Relaxed structures from a DFT study of interstitial H in amorphous InGaZnO4

They can include metastable forms and reference structures, such as a clean host or a free molecule. Learned potentials proposed many of the starting structures, and made any amorphous part.

A periodic cell (24 Ga, 1 H, 24 In, 96 O and 24 Zn atoms, charge -1), relaxed in r2SCAN:
169
Lattice="12.855 0 0 0 12.855 0 0 0 12.855" pbc="T T T"
O 4.629 12.536 0.042
O 5.456 7.449 0.212
O 11.277 8.617 0.335
O 8.272 7.367 0.427
O 0.822 7.656 0.351
In 2.815 7.879 0.456
Zn 7.334 3.137 0.694
O 2.844 9.947 0.733
In 8.1 11.882 0.853
O 0.968 3.993 0.988
Zn 4.572 10.826 1.024
O 0.227 11.043 1.005
Zn 11.27 10.473 1.068
Ga 5.622 0.868 1.254
Ga 6.658 8.48 1.28
In 5.106 5.731 1.384
Zn 0.771 0.47 1.479
Ga 10.411 1.094 1.523
In 11.822 4.109 1.468
O 11.201 6.013 1.601
O 10.049 2.904 1.67
Zn 2.534 3.029 1.652
Zn 12.36 7.475 1.713
O 8.055 9.753 1.686
Zn 9.427 6.614 1.842
O 4.184 1.757 2.034
O 6.637 4.505 1.963
O 6.227 12.079 1.989
O 3.483 6.932 2.16
O 6.929 1.855 2.308
O 5.348 9.51 2.297
O 2.276 12.255 2.257
O 9.159 0.009 2.41
O 11.91 0.523 2.358
O 3.79 4.328 2.658
O 6.343 7.087 2.832
In 1.338 10.498 2.75
O 10.585 10.525 2.938
O 1.509 1.9 2.952
In 5.507 3.094 3.229
O 0.276 8.552 3.162
Ga 9.059 9.499 3.2
O 9.916 7.891 3.321
O 8.967 5.3 3.365
Ga 3.025 5.692 3.536
In 3.126 0.735 3.596
Zn 9.761 3.431 3.626
O 11.797 3.794 3.631
Zn 4.621 8.199 3.55
Zn 8.04 0.976 3.683
Ga 7.169 5.666 3.738
In 6.164 10.926 3.721
O 1.248 6.046 3.791
O 2.724 9.343 3.831
Zn 10.994 12.278 3.82
Zn 11.686 9.376 4.147
Ga 1.655 7.882 4.312
In 12.849 1.883 4.381
O 12.801 11.101 4.361
O 4.368 12.084 4.472
Ga 0.052 4.897 4.633
O 7.954 9.902 4.621
O 10.973 1.159 4.747
O 8.429 2.571 4.692
O 6.14 4.485 4.745
O 4.389 2.077 4.771
O 3.563 6.96 4.798
In 9.925 6.491 4.898
O 7.073 12.589 4.932
O 5.334 9.448 5.08
Zn 3.635 10.433 5.205
O 1.001 3.53 5.388
O 7.851 6.781 5.367
O 11.844 6.046 5.561
O 1.004 0.593 5.811
In 5.377 0.551 5.845
O 10.945 8.793 5.822
O 10.028 11.771 5.943
Zn 4.874 3.659 6.028
Zn 8.169 11.417 6.004
Ga 0.602 11.689 5.974
O 1.247 8.077 6.088
In 6.924 8.546 6.11
O 2.224 10.939 6.404
O 9.504 4.946 6.489
Zn 10.566 0.829 6.566
In 7.979 2.979 6.632
O 3.449 4.736 6.567
Zn 12.355 7.668 6.698
Ga 10.746 10.342 6.817
In 3.935 6.763 6.915
O 5.885 2.294 7.021
Ga 1.913 3.785 6.995
Ga 7.951 5.858 7.118
O 5.997 6.898 7.219
Ga 2.049 9.32 7.192
O 8.849 1.251 7.428
O 3.889 8.999 7.441
O 7.156 10.299 7.396
O 12.401 10.945 7.368
Zn 11.33 5.168 7.517
O 4.666 12.658 7.634
O 11.91 1.702 7.669
Zn 0.953 1.081 7.804
O 2.551 2.255 7.83
O 0.593 4.776 7.805
O 7.43 4.359 8.132
O 8.366 7.354 8.12
O 11.549 6.983 8.227
In 5.16 10.719 8.186
O 9.795 9.952 8.32
In 4.478 1.781 8.623
O 2.869 6.762 8.691
O 1.249 9.101 8.779
Zn 6.71 7.176 9.098
Ga 8.736 1.071 9.227
Ga 11.567 2.586 9.217
In 10.055 7.984 9.198
Ga 8.29 10.619 9.205
O 1.129 12.498 9.219
O 11.147 4.382 9.317
In 1.211 5.835 9.454
In 12.731 10.522 9.524
Zn 2.884 12.033 9.743
O 7.094 1.642 9.825
In 3.101 8.566 9.78
O 6.567 11.245 9.791
O 4.796 3.45 9.885
O 3.897 10.471 9.855
O 9.084 12.218 9.922
O 10.072 1.949 10.104
O 0.237 2.125 10.15
O 5.325 8.079 10.05
In 6.856 3.763 10.156
O 4.247 0.572 10.35
O 11.347 9.078 10.516
O 8.264 9.156 10.454
O 6.657 5.879 10.621
O 1.997 4.415 10.753
Zn 6.205 9.58 10.793
O 11.907 12.034 10.81
Ga 0.409 0.429 10.946
Ga 11.214 5.425 10.858
O 12.702 6.531 10.866
O 9.808 6.634 10.973
In 6.398 0.157 11.263
Ga 3.657 3.846 11.277
O 1.005 9.656 11.26
Ga 5.048 6.694 11.392
O 3.225 7.281 11.405
Ga 10.221 12.327 11.418
O 2.024 12.357 11.714
Ga 12.622 8.251 11.759
Zn 9.861 2.777 11.887
In 0.724 3.215 11.924
O 8.216 3.926 11.915
Zn 8.196 5.936 11.892
Ga 3.425 0.731 12.041
O 11.441 4.013 12.086
In 9.516 8.796 12.118
O 4.609 5.034 12.29
O 2.948 2.461 12.36
O 9.924 0.889 12.588
O 0.26 1.261 12.644
O 6.172 1.855 12.592
Ga 1.531 10.776 12.588
H 6.578 10.75 12.628
O 9.808 10.947 12.631
O 6.075 9.911 12.65

A periodic cell (24 Ga, 1 H, 24 In, 96 O and 24 Zn atoms, charge -1), relaxed in HSE06:
169
Lattice="12.855 0 0 0 12.855 0 0 0 12.855" pbc="T T T"
O 4.625 12.54 0.065
O 5.447 7.413 0.215
O 0.789 7.714 0.344
O 11.268 8.736 0.305
In 2.776 7.851 0.447
O 8.247 7.229 0.504
O 3.074 9.894 0.529
Zn 7.217 3.176 0.654
In 8.078 11.974 0.796
O 0.375 10.807 0.927
Zn 4.755 10.766 0.923
O 1.003 3.983 0.989
Zn 11.332 10.77 1.095
Ga 5.557 0.858 1.29
Ga 6.69 8.354 1.272
In 5.075 5.702 1.373
Zn 0.718 0.46 1.515
Ga 10.376 1.057 1.502
In 11.899 4.137 1.531
O 8.174 9.647 1.464
O 11.229 6.014 1.638
Zn 2.503 2.991 1.69
Zn 12.275 7.581 1.669
O 10.242 2.853 1.787
Zn 9.428 6.501 1.897
O 6.577 4.472 1.99
O 6.246 12.055 1.954
O 11.746 12.839 1.98
O 4.096 1.718 2.077
O 3.47 6.909 2.14
O 5.468 9.463 2.235
O 2.179 12.225 2.323
O 9.065 0.061 2.384
O 6.828 1.849 2.353
O 3.751 4.322 2.687
O 6.324 7.014 2.842
In 1.237 10.482 2.79
O 10.552 10.486 2.942
O 1.389 1.849 2.974
Ga 9.042 9.465 3.101
O 0.184 8.557 3.203
In 5.415 3.07 3.255
O 8.955 5.227 3.413
O 9.853 7.847 3.353
Ga 3.006 5.707 3.546
Zn 4.576 8.181 3.456
In 3.04 0.701 3.634
Zn 7.972 0.988 3.697
Zn 9.852 3.383 3.685
O 11.864 3.827 3.731
Ga 7.149 5.593 3.739
O 2.671 9.284 3.734
In 6.114 10.939 3.692
O 1.228 6.064 3.784
Zn 11.035 12.232 3.795
Zn 11.607 9.37 4.201
Ga 1.581 7.878 4.304
O 7.886 9.903 4.445
O 12.754 11.113 4.387
O 4.326 12.07 4.452
In 0.103 1.994 4.599
O 11.137 1.109 4.658
Ga 0.063 4.972 4.721
O 4.313 2.054 4.804
O 8.566 2.484 4.763
O 6.181 4.381 4.769
O 3.556 6.924 4.823
In 9.875 6.456 4.928
O 5.253 9.407 4.92
O 6.998 12.594 4.917
Zn 3.575 10.393 5.113
O 1.117 3.643 5.437
O 7.815 6.762 5.373
O 11.797 6.079 5.616
In 5.311 0.519 5.849
O 1.107 0.578 5.833
In 6.817 8.515 5.94
O 10.91 8.873 5.9
Zn 8.113 11.359 5.927
O 9.953 11.805 5.938
Ga 0.568 11.698 5.991
Zn 4.886 3.635 6.065
O 1.186 8.074 6.071
O 2.172 10.888 6.317
Zn 10.548 0.864 6.482
O 9.444 4.975 6.53
In 7.966 3.006 6.625
O 3.547 4.745 6.733
Zn 12.293 7.722 6.761
Ga 10.666 10.415 6.885
O 5.89 2.229 7.022
In 3.966 6.787 6.952
Ga 1.979 3.833 7.091
Ga 2.082 9.276 7.135
O 6.99 10.234 7.1
Ga 7.896 5.912 7.183
O 6.021 6.943 7.237
O 3.914 9.017 7.3
O 12.316 11.081 7.392
O 8.919 1.353 7.459
O 11.963 1.743 7.588
Zn 11.209 5.243 7.593
O 4.602 12.621 7.639
Zn 1.001 1.081 7.826
O 2.591 2.262 7.86
O 0.63 4.778 7.864
In 5.185 10.665 8.037
O 7.362 4.355 8.101
O 11.482 7.028 8.28
O 8.403 7.296 8.269
O 9.667 9.983 8.344
In 4.507 1.773 8.629
O 2.783 6.887 8.656
O 1.257 9.208 8.702
Ga 8.789 1.111 9.238
Ga 11.639 2.585 9.172
Zn 6.732 7.331 9.157
O 1.192 12.493 9.216
O 11.184 4.362 9.34
In 10.056 8.04 9.363
In 1.243 5.832 9.491
Ga 8.38 10.615 9.498
In 12.779 10.594 9.495
O 6.606 11.136 9.661
Zn 2.976 12.063 9.692
O 3.928 10.43 9.791
O 7.165 1.688 9.871
O 4.812 3.425 9.896
In 2.913 8.596 9.887
O 9.094 12.28 10.008
O 10.181 1.913 10.097
O 0.287 2.111 10.141
In 6.853 3.815 10.126
O 5.261 8.082 10.065
O 4.333 0.556 10.351
O 11.522 9.162 10.423
O 6.656 5.899 10.616
O 8.492 9.135 10.623
Zn 5.621 9.826 10.745
O 2.019 4.405 10.77
O 11.954 12.081 10.828
Ga 11.275 5.429 10.875
O 12.743 6.556 10.872
Ga 0.477 0.434 10.963
O 9.871 6.586 11.018
O 1.188 9.609 11.191
In 6.481 0.24 11.316
Ga 3.676 3.828 11.287
Ga 5.051 6.7 11.383
O 3.208 7.227 11.414
Ga 10.287 12.451 11.439
Ga 12.617 8.325 11.734
O 2.08 12.357 11.685
Zn 9.891 2.842 11.829
Zn 8.233 5.942 11.838
In 0.739 3.213 11.926
O 8.199 3.912 11.908
Ga 3.47 0.733 12.022
O 11.494 4.02 12.113
O 2.966 2.444 12.341
O 4.632 5.018 12.282
H 6.815 10.598 12.422
In 9.368 8.916 12.469
O 6.18 9.879 12.54
Ga 1.693 10.733 12.542
O 9.851 0.995 12.574
O 6.072 1.881 12.637
O 0.322 1.269 12.653
O 9.835 11.112 12.678

A periodic cell (24 Ga, 1 H, 24 In, 96 O and 24 Zn atoms, charge -1), relaxed in r2SCAN:
169
Lattice="12.855 0 0 0 12.855 0 0 0 12.855" pbc="T T T"
O 4.576 12.536 0.03
O 5.429 7.438 0.224
O 8.265 7.362 0.447
O 0.828 7.705 0.398
O 11.273 8.7 0.386
In 2.831 7.873 0.475
In 7.711 11.54 0.506
Zn 7.218 3.153 0.634
O 2.943 9.95 0.677
Zn 4.716 10.753 0.903
O 0.967 4.001 0.992
O 0.282 10.863 0.953
Zn 11.245 10.656 1.092
Ga 5.569 0.844 1.24
Ga 6.666 8.521 1.195
Ga 10.33 1.015 1.378
In 5.106 5.727 1.403
Zn 0.66 0.464 1.501
In 11.835 4.107 1.502
O 11.192 6.012 1.594
O 10.154 2.797 1.747
Zn 2.496 3.01 1.664
Zn 12.319 7.513 1.722
O 8.072 9.721 1.78
Zn 9.414 6.601 1.864
O 11.676 0.007 2.011
O 4.119 1.736 2.034
O 6.6 4.449 1.982
O 6.167 12.047 1.964
O 3.474 6.91 2.172
O 2.166 12.267 2.248
O 6.876 1.819 2.305
O 5.362 9.444 2.306
O 8.953 12.786 2.258
H 9.448 12.002 2.583
O 3.76 4.305 2.702
In 1.371 10.442 2.702
O 6.286 6.973 2.9
O 1.386 1.863 2.95
O 10.497 10.601 3.009
In 5.452 3.053 3.23
O 0.247 8.567 3.19
Ga 9.055 9.449 3.276
O 8.966 5.247 3.373
O 9.95 7.864 3.367
Ga 3.008 5.697 3.546
In 3.062 0.7 3.58
Zn 9.828 3.377 3.644
Zn 4.663 8.135 3.573
Zn 7.933 0.954 3.678
O 11.835 3.844 3.702
In 6.152 10.884 3.696
Ga 7.163 5.595 3.777
O 1.233 6.089 3.769
O 2.734 9.314 3.817
Zn 11.308 12.259 3.89
Zn 11.672 9.389 4.16
Ga 1.643 7.894 4.326
O 0.015 11.101 4.387
O 4.327 12.056 4.441
In 0.123 2.023 4.598
O 11.144 1.149 4.653
O 8.586 2.429 4.717
Ga 0.066 4.986 4.677
O 7.955 9.89 4.679
O 4.316 2.052 4.772
O 6.272 4.308 4.819
O 3.562 6.926 4.836
In 9.904 6.428 4.914
O 7.019 12.559 4.916
O 5.338 9.426 5.08
Zn 3.639 10.394 5.204
O 1.125 3.674 5.421
O 7.832 6.752 5.38
O 11.838 6.099 5.611
In 5.301 0.503 5.842
O 1.097 0.609 5.87
O 10.953 8.881 5.853
O 10.015 11.848 5.938
Zn 4.838 3.628 6.026
Zn 8.159 11.441 6.011
Ga 0.653 11.708 6.017
O 1.241 8.088 6.097
In 6.935 8.552 6.127
O 2.252 10.927 6.421
Zn 10.514 0.925 6.467
O 9.498 4.957 6.52
In 7.897 3.003 6.554
O 3.525 4.751 6.707
Zn 12.335 7.749 6.73
Ga 10.743 10.433 6.831
O 5.856 2.248 6.992
In 3.956 6.795 6.966
Ga 1.955 3.854 7.099
Ga 7.93 5.875 7.154
Ga 2.068 9.306 7.211
O 6.015 6.942 7.268
O 8.815 1.292 7.37
O 3.906 9.011 7.438
O 7.163 10.317 7.407
O 12.395 11.035 7.381
O 11.908 1.825 7.565
Zn 11.32 5.229 7.55
O 4.63 12.641 7.655
O 0.6 4.823 7.85
Zn 0.931 1.127 7.862
O 2.541 2.283 7.88
O 7.376 4.356 8.093
O 8.383 7.371 8.136
In 5.142 10.7 8.228
O 11.565 7.035 8.267
O 9.815 9.999 8.334
In 4.492 1.794 8.627
O 2.839 6.842 8.716
O 1.196 9.118 8.758
Zn 6.73 7.309 9.144
Ga 8.686 1.106 9.166
Ga 11.543 2.642 9.159
In 10.059 8.036 9.218
Ga 8.259 10.626 9.181
O 1.071 12.527 9.238
O 11.167 4.442 9.347
In 1.196 5.902 9.497
In 12.715 10.552 9.534
Zn 2.847 12.096 9.714
O 7.043 1.679 9.781
O 6.537 11.227 9.793
O 4.767 3.478 9.881
In 3.024 8.624 9.865
O 3.818 10.515 9.857
O 9.048 12.253 9.857
O 10.015 2.035 9.994
O 0.17 2.126 10.145
In 6.824 3.808 10.122
O 5.324 8.17 10.115
O 4.218 0.598 10.346
O 8.302 9.157 10.437
O 6.647 5.922 10.602
O 11.364 9.113 10.555
O 1.974 4.43 10.753
O 11.851 12.038 10.84
Ga 11.219 5.47 10.9
O 12.701 6.576 10.928
Zn 6.235 9.645 10.937
Ga 0.339 0.445 10.983
O 9.805 6.67 11.002
In 6.361 0.198 11.23
O 1.078 9.643 11.228
Ga 3.637 3.862 11.285
Ga 5.038 6.715 11.389
O 3.203 7.259 11.416
Ga 10.133 12.331 11.386
O 1.971 12.403 11.72
Zn 9.839 2.828 11.787
Ga 12.634 8.311 11.812
In 0.695 3.234 11.916
O 8.175 3.944 11.899
Zn 8.178 5.958 11.885
Ga 3.396 0.752 12.039
O 11.414 4.036 12.109
In 9.542 8.792 12.129
O 4.618 5.034 12.291
O 2.901 2.477 12.354
O 9.838 0.958 12.466
O 6.055 1.889 12.588
Ga 1.609 10.774 12.561
O 9.722 10.971 12.624
O 0.183 1.303 12.672
O 6.332 9.952 12.756

A periodic cell (24 Ga, 1 H, 24 In, 96 O and 24 Zn atoms, charge -1), relaxed in HSE06:
169
Lattice="12.855 0 0 0 12.855 0 0 0 12.855" pbc="T T T"
O 4.55 12.539 0.112
O 5.458 7.405 0.223
O 0.783 7.716 0.391
O 11.281 8.76 0.358
In 7.713 11.588 0.386
O 8.211 7.253 0.474
In 2.772 7.843 0.451
Zn 7.169 3.187 0.587
O 3.001 9.905 0.632
Zn 4.734 10.737 0.903
O 0.317 10.863 0.93
O 0.966 3.985 1.009
Ga 6.679 8.582 0.983
Zn 11.269 10.751 1.075
Ga 5.567 0.825 1.283
Ga 10.323 1.047 1.415
In 5.153 5.731 1.444
Zn 0.66 0.461 1.522
In 11.848 4.128 1.526
O 8.234 9.651 1.456
O 11.154 6.008 1.616
Zn 2.495 3.021 1.709
Zn 12.257 7.538 1.701
O 10.19 2.819 1.802
Zn 9.346 6.497 1.91
O 6.237 12.004 1.926
O 6.588 4.391 1.976
O 11.666 12.852 1.996
O 4.104 1.723 2.061
O 3.475 6.9 2.124
O 5.506 9.395 2.238
O 2.121 12.237 2.318
O 8.956 12.823 2.267
O 6.831 1.78 2.364
H 9.43 12.017 2.55
O 3.76 4.305 2.745
In 1.266 10.44 2.733
O 1.378 1.859 2.981
O 10.454 10.609 2.971
O 6.126 6.782 3.125
Ga 9.011 9.451 3.112
In 5.436 3.041 3.238
O 0.163 8.57 3.208
O 9.865 7.863 3.335
O 8.939 5.232 3.468
Ga 2.998 5.723 3.522
Zn 4.624 8.126 3.48
In 3.044 0.698 3.583
Zn 7.922 0.944 3.71
Zn 9.844 3.381 3.697
O 11.849 3.848 3.719
O 1.216 6.088 3.706
O 2.67 9.278 3.72
In 6.104 10.904 3.677
Zn 11.259 12.265 3.888
Ga 7.156 5.543 3.957
Zn 11.584 9.402 4.169
Ga 1.583 7.88 4.317
O 12.798 11.099 4.396
O 4.311 12.055 4.41
O 7.865 9.875 4.462
In 0.127 2.037 4.627
O 11.169 1.144 4.672
Ga 0.065 5.012 4.664
O 4.3 2.024 4.786
O 8.632 2.387 4.77
O 3.46 6.938 4.842
O 6.321 4.164 4.904
In 9.935 6.489 4.928
O 5.232 9.4 4.941
O 6.969 12.564 4.929
Zn 3.558 10.385 5.087
O 1.096 3.699 5.447
O 11.887 6.202 5.535
O 7.863 6.721 5.478
In 5.25 0.467 5.857
O 1.072 0.595 5.874
O 10.882 8.907 5.866
Zn 8.112 11.345 5.942
O 9.954 11.833 5.934
Zn 4.785 3.584 6.037
In 6.793 8.488 5.969
Ga 0.594 11.704 6.016
O 1.196 8.14 6.083
O 2.207 10.923 6.328
Zn 10.487 0.942 6.465
In 7.784 2.921 6.537
O 9.659 5.042 6.544
O 3.519 4.749 6.725
Zn 12.292 7.796 6.735
In 3.92 6.799 6.944
Ga 10.675 10.444 6.871
O 5.793 2.197 7.037
Ga 1.942 3.872 7.107
O 6.993 10.223 7.112
Ga 8.128 5.852 7.24
O 5.945 6.997 7.238
Ga 2.082 9.327 7.167
O 8.82 1.318 7.404
O 3.9 9.039 7.403
O 12.343 11.044 7.396
O 11.921 1.804 7.589
Zn 11.379 5.28 7.609
O 4.558 12.611 7.663
Zn 0.944 1.102 7.859
O 2.531 2.295 7.875
O 0.617 4.845 7.888
O 7.431 4.326 8.046
In 5.195 10.671 8.089
O 11.527 7.099 8.276
O 8.396 7.268 8.328
O 9.686 9.984 8.324
In 4.434 1.78 8.647
O 2.807 6.871 8.686
O 1.309 9.242 8.759
Zn 6.649 7.308 9.093
Ga 8.749 1.129 9.191
Ga 11.604 2.645 9.175
O 1.176 12.51 9.235
In 10.064 8.061 9.342
O 11.222 4.437 9.388
In 1.251 5.877 9.544
Ga 8.39 10.636 9.456
In 12.778 10.585 9.533
O 6.63 11.167 9.632
Zn 2.952 12.046 9.731
O 7.119 1.716 9.811
O 4.782 3.442 9.902
In 3.037 8.616 9.854
O 3.986 10.474 9.885
O 9.12 12.304 9.942
O 10.091 2.024 10.019
In 6.835 3.824 10.07
O 5.303 8.141 10.137
O 0.233 2.126 10.157
O 4.295 0.584 10.377
O 11.492 9.168 10.479
O 6.621 5.893 10.576
O 8.487 9.157 10.588
O 2.009 4.418 10.791
Zn 5.779 9.874 10.847
O 11.927 12.083 10.831
Ga 11.272 5.474 10.931
O 12.742 6.591 10.914
Ga 0.439 0.446 10.974
O 9.87 6.654 11.073
In 6.422 0.298 11.245
O 1.162 9.635 11.233
Ga 3.674 3.852 11.321
Ga 5.043 6.697 11.399
O 3.205 7.247 11.41
Ga 10.245 12.433 11.424
O 2.046 12.379 11.703
Zn 9.863 2.877 11.777
Zn 8.195 5.954 11.808
Ga 12.641 8.351 11.775
In 0.724 3.221 11.941
O 8.17 3.933 11.861
Ga 3.437 0.753 12.06
O 11.464 4.037 12.137
O 4.627 5.036 12.326
O 2.932 2.467 12.36
In 9.448 8.829 12.37
O 9.881 1.033 12.499
O 6.019 1.886 12.63
O 6.301 10.006 12.623
Ga 1.667 10.764 12.569
O 9.767 11.093 12.633
O 0.277 1.281 12.667

A periodic cell (24 Ga, 24 In, 96 O and 24 Zn atoms), relaxed in r2SCAN:
168
Lattice="12.855 0 0 0 12.855 0 0 0 12.855" pbc="T T T"
O 6.689 10.059 0.024
O 5.488 7.481 0.178
O 0.858 7.711 0.404
O 11.296 8.729 0.383
O 3.15 9.937 0.385
O 8.296 7.439 0.49
In 2.862 7.887 0.476
Zn 7.442 3.014 0.697
Zn 4.852 10.74 0.826
O 0.913 3.982 0.972
O 0.369 10.741 0.977
In 8.039 11.401 1.105
Ga 5.72 0.769 1.199
Zn 11.311 10.664 1.171
In 5.145 5.71 1.322
Ga 6.704 8.46 1.313
Ga 10.276 0.953 1.425
Zn 0.658 0.424 1.472
In 11.779 4.118 1.486
O 11.192 6.043 1.531
Zn 2.463 2.999 1.605
O 10.117 2.768 1.73
Zn 12.341 7.531 1.735
O 6.593 4.381 1.84
O 4.214 1.667 1.866
Zn 9.421 6.597 1.898
O 11.681 12.754 1.91
O 6.183 11.987 1.958
O 3.523 6.867 2.127
O 2.256 12.213 2.087
O 6.906 1.8 2.334
O 5.294 9.411 2.263
O 7.91 9.669 2.307
O 9.019 12.781 2.362
O 3.727 4.247 2.622
O 6.333 6.954 2.819
In 1.383 10.485 2.791
O 1.437 1.779 2.899
In 5.448 3.042 3.136
O 10.577 10.441 3.06
O 0.301 8.554 3.207
O 8.941 5.153 3.344
In 3.17 0.629 3.425
Ga 3.006 5.652 3.476
O 9.947 7.737 3.451
Zn 4.663 8.098 3.558
Ga 9.172 9.364 3.594
Zn 7.98 0.892 3.696
Zn 9.847 3.251 3.666
O 11.83 3.834 3.67
O 1.241 6.064 3.73
In 6.204 10.77 3.707
Ga 7.167 5.595 3.784
O 2.77 9.303 3.826
Zn 11.04 12.242 3.794
Zn 11.821 9.431 4.242
Ga 1.69 7.858 4.327
O 0.021 11.197 4.353
O 4.334 11.977 4.418
O 11.106 1.181 4.547
In 0.139 1.978 4.531
Ga 0.073 4.967 4.646
O 4.319 1.996 4.668
O 6.171 4.326 4.708
O 8.551 2.397 4.765
O 3.561 6.878 4.791
In 9.899 6.26 4.913
O 7.002 12.479 4.907
O 8.126 9.815 5.023
O 5.431 9.335 5.06
Zn 3.703 10.312 5.27
O 1.121 3.646 5.383
O 7.8 6.656 5.386
O 11.852 6.064 5.612
In 5.274 0.462 5.804
O 1.002 0.655 5.932
Zn 4.774 3.629 5.908
O 11.005 8.935 5.879
O 10.014 11.896 5.903
Ga 0.63 11.744 6.011
O 1.27 8.053 6.099
Zn 8.148 11.497 6.119
In 6.99 8.512 6.244
Zn 10.491 0.964 6.399
O 2.224 10.937 6.382
In 7.85 2.932 6.597
O 9.51 4.914 6.568
O 3.516 4.744 6.719
Zn 12.341 7.736 6.709
Ga 10.728 10.485 6.824
O 5.789 2.263 6.915
In 3.917 6.809 6.951
Ga 1.923 3.864 7.064
Ga 7.94 5.84 7.163
Ga 2.042 9.328 7.202
O 5.971 6.937 7.306
O 3.899 9.062 7.319
O 8.756 1.191 7.372
O 12.372 11.088 7.385
Zn 11.356 5.224 7.548
O 11.804 1.884 7.554
O 7.116 10.373 7.571
O 4.67 12.656 7.674
O 0.592 4.856 7.824
Zn 0.821 1.178 7.876
O 2.469 2.302 7.883
O 7.361 4.337 8.095
O 8.35 7.42 8.061
O 11.55 7.048 8.255
O 9.798 10.077 8.345
In 5.106 10.694 8.291
In 4.425 1.865 8.548
O 2.818 6.915 8.718
O 1.138 9.138 8.731
Zn 6.702 7.351 9.135
Ga 8.631 1.097 9.178
Ga 11.453 2.673 9.159
In 10.043 8.07 9.166
Ga 8.218 10.653 9.223
O 0.973 12.565 9.251
O 11.148 4.478 9.355
In 1.174 5.933 9.475
In 12.659 10.564 9.52
O 6.954 1.695 9.691
Zn 2.755 12.148 9.659
O 3.699 10.558 9.794
O 4.764 3.472 9.894
In 2.906 8.677 9.937
O 9.912 2.089 9.985
O 6.463 11.256 9.986
O 8.926 12.273 9.979
O 0.073 2.134 10.141
In 6.817 3.847 10.117
O 5.346 8.283 10.144
O 4.066 0.692 10.296
O 8.301 9.16 10.414
O 6.654 5.971 10.583
O 11.332 9.114 10.556
O 1.927 4.426 10.719
Ga 11.19 5.499 10.906
O 12.687 6.592 10.93
O 11.8 12.019 10.87
In 6.088 0.218 10.977
Ga 0.281 0.448 10.978
O 9.769 6.699 10.994
Zn 6.356 9.581 11.109
O 1.068 9.641 11.207
Ga 3.59 3.9 11.251
Ga 5.037 6.763 11.354
O 3.203 7.252 11.404
Ga 10.101 12.318 11.442
O 1.95 12.391 11.716
Zn 9.811 2.813 11.805
Ga 12.642 8.319 11.83
In 0.636 3.251 11.89
O 8.14 3.958 11.9
Zn 8.155 5.988 11.917
Ga 3.322 0.737 12.072
O 11.364 4.046 12.102
In 9.589 8.778 12.085
O 4.618 5.056 12.226
O 2.934 2.497 12.365
O 9.829 0.945 12.484
O 6.753 1.351 12.603
Ga 1.664 10.748 12.558
O 0.217 1.307 12.652
O 9.668 10.959 12.692
O 4.704 12.553 12.7
